Relaxed structures: Pnma Fe3C(110) on Fd-3m NdMg2(100)

2 cells of Fe3C(110) on 2 of NdMg2(100), with [001] along [001]; the film is strained by +4.0% and −4.7% in the plane and +0.4% along its normal. The learned potential PET-MAD placed the film on the substrate, for up to three pairs of terminations. DFT then relaxed up to 6 Å on each side of the interface, with the rest of the substrate held and the rest of the film rigid, and the same atoms of each slab alone.

The strained slab of Pnma Fe3C(110) alone (24 C and 72 Fe atoms), relaxed in r2SCAN+rVV10:
96
Lattice="6.1185 6.1185 0 -6.1185 6.1185 0 0 0 25.6" pbc="T T F"
Fe -1.172 2.736 7.202
Fe 1.888 5.795 7.202
C 0.79 2.712 7.339
C 3.849 5.771 7.339
Fe -4.14 7.055 7.54
Fe -1.081 10.114 7.54
Fe -2.151 5.051 7.61
Fe 0.909 8.11 7.61
C -3.219 3.235 7.841
C -0.16 6.294 7.841
Fe -1.648 7.641 7.776
Fe 1.411 10.7 7.776
Fe 2.542 3.308 7.88
Fe 5.601 6.367 7.88
Fe 0.231 4.42 8.249
Fe 3.29 7.479 8.249
Fe 0.56 2.179 9.221
Fe 3.62 5.239 9.221
C -5.146 6.343 9.196
C -2.087 9.402 9.196
Fe -1.726 3.296 9.54
Fe 1.333 6.356 9.54
Fe -3.48 5.34 9.671
Fe -0.421 8.399 9.671
Fe -1.082 5.96 9.786
Fe 1.977 9.019 9.786
Fe -3 7.766 9.87
Fe 0.06 10.825 9.87
C -0.067 4.228 10.202
C 2.992 7.287 10.202
Fe 1.92 3.83 10.328
Fe 4.979 6.889 10.328
Fe -4.95 6.657 11.216
Fe -1.891 9.716 11.216
C -2.95 6.305 11.3
C 0.109 9.365 11.3
Fe 0.025 2.762 11.626
Fe 3.084 5.821 11.626
Fe -1.853 4.575 11.682
Fe 1.206 7.635 11.682
Fe 0.516 5.261 11.852
Fe -1.303 7.168 11.915
Fe 3.575 8.321 11.852
Fe 1.757 10.228 11.915
C -0.831 1.11 12.273
C 2.229 4.169 12.273
Fe -3.54 8.295 12.337
Fe -0.481 11.354 12.337
C -2.907 3.991 13.307
Fe -3.246 6.013 13.263
C 0.152 7.05 13.307
Fe -0.187 9.072 13.263
Fe 0.665 1.034 13.661
Fe 3.724 4.094 13.661
Fe -1.183 2.879 13.761
Fe 1.876 5.939 13.761
Fe 1.161 3.595 13.871
Fe 4.22 6.654 13.871
Fe -0.684 5.443 13.972
Fe 2.375 8.502 13.972
C -3.846 7.989 14.325
C -0.787 11.048 14.325
Fe -1.824 7.65 14.37
Fe 1.235 10.709 14.37
C -0.579 3.958 15.34
Fe -2.601 4.297 15.295
C 2.48 7.018 15.34
Fe 0.458 7.356 15.295
Fe -3.741 6.505 15.693
Fe -0.682 9.564 15.693
Fe 0.533 2.234 15.794
Fe 3.592 5.293 15.794
Fe 2.876 2.95 15.903
Fe 5.936 6.009 15.903
Fe 1.028 4.794 16.004
Fe 4.088 7.854 16.004
C -4.577 4.897 16.357
Fe -1.179 5.934 16.402
C -1.518 7.956 16.357
Fe 1.88 8.994 16.402
Fe -0.885 3.652 17.327
Fe 2.174 6.711 17.327
C -0.546 1.63 17.372
C 2.513 4.689 17.372
Fe -3.093 4.792 17.725
Fe -0.034 7.851 17.725
Fe -4.941 6.637 17.826
Fe -1.881 9.696 17.826
Fe -2.597 7.352 17.936
Fe 0.462 10.412 17.936
Fe 1.677 3.082 18.037
Fe 4.736 6.141 18.037
Fe 0.537 5.289 18.434
C -1.485 5.628 18.39
Fe 3.596 8.348 18.434
C 1.574 8.687 18.39
